Relaxed surfaces of BeHfTe (Cmcm)

Miller indices refer to the conventional cell with roughly a = 3.7 Å, b = 18.5 Å, c = 3.7 Å. A slab's termination, or an adsorbate's site, needn't be the most stable one. Unless it was free, the lattice is the bulk crystal's, which may come from another functional.

A (010) slab (2 Be, 2 Hf and 2 Te atoms), relaxed in RPBE:
6
Lattice="3.6861 0 0 0 3.6869 0 0 0 20.8323" pbc="T T F"
Te 0.922 0 7.48
Hf 2.765 1.843 9.07
Be 0.922 0 9.9
Be 2.765 0 10.932
Hf 0.922 1.843 11.762
Te 2.765 0 13.352

A (010) slab with H added as an adsorbate (8 Be, 1 H, 8 Hf and 8 Te atoms), relaxed in RPBE with the first 12 atoms held:
25
Lattice="0 7.3738 0 -7.3723 -3.6869 0 0 0 20.8323" pbc="T T F"
Te -6.451 0 6.23
Te -2.765 0 6.23
Te -6.451 3.687 6.23
Te -2.765 3.687 6.23
Hf -4.608 -1.843 7.82
Hf -4.608 1.843 7.82
Hf -0.922 1.843 7.82
Hf -0.922 5.53 7.82
Be -6.451 0 8.65
Be -2.765 0 8.65
Be -6.451 3.687 8.65
Be -2.765 3.687 8.65
H -4.608 -2.029 9.744
Be -0.921 0.002 9.681
Be -4.608 0.055 9.678
Be -4.608 3.648 9.686
Be -0.922 3.689 9.681
Hf -6.494 -1.839 10.523
Hf -6.452 1.849 10.518
Hf -2.764 1.849 10.518
Hf -2.721 5.535 10.523
Te -4.608 -0.009 12.101
Te -0.923 0.009 12.109
Te -4.608 3.667 12.121
Te -0.92 3.696 12.109

A (010) slab with O2H added as an adsorbate (8 Be, 1 H, 8 Hf, 2 O and 8 Te atoms), relaxed in RPBE with the first 12 atoms held:
27
Lattice="0 7.3738 0 -7.3723 -3.6869 0 0 0 20.8323" pbc="T T F"
Te -6.451 0 6.23
Te -2.765 0 6.23
Te -6.451 3.687 6.23
Te -2.765 3.687 6.23
Hf -4.608 -1.843 7.82
Hf -4.608 1.843 7.82
Hf -0.922 1.843 7.82
Hf -0.922 5.53 7.82
Be -6.451 0 8.65
Be -2.765 0 8.65
Be -6.451 3.687 8.65
Be -2.765 3.687 8.65
Be -4.609 0.004 9.693
Be -0.92 -0.013 9.684
Be -4.609 3.682 9.692
Be -0.92 3.699 9.683
Hf -6.443 1.843 10.525
Hf -2.722 1.843 10.496
Hf -2.795 5.53 10.509
Hf -6.484 -1.844 10.776
Te -1.004 -0.101 12.084
Te -4.515 0.109 12.096
Te -4.516 3.578 12.095
Te -1.003 3.785 12.083
O -6.225 -1.85 13.044
O -7.269 -1.839 14.113
H -6.674 -1.835 14.885
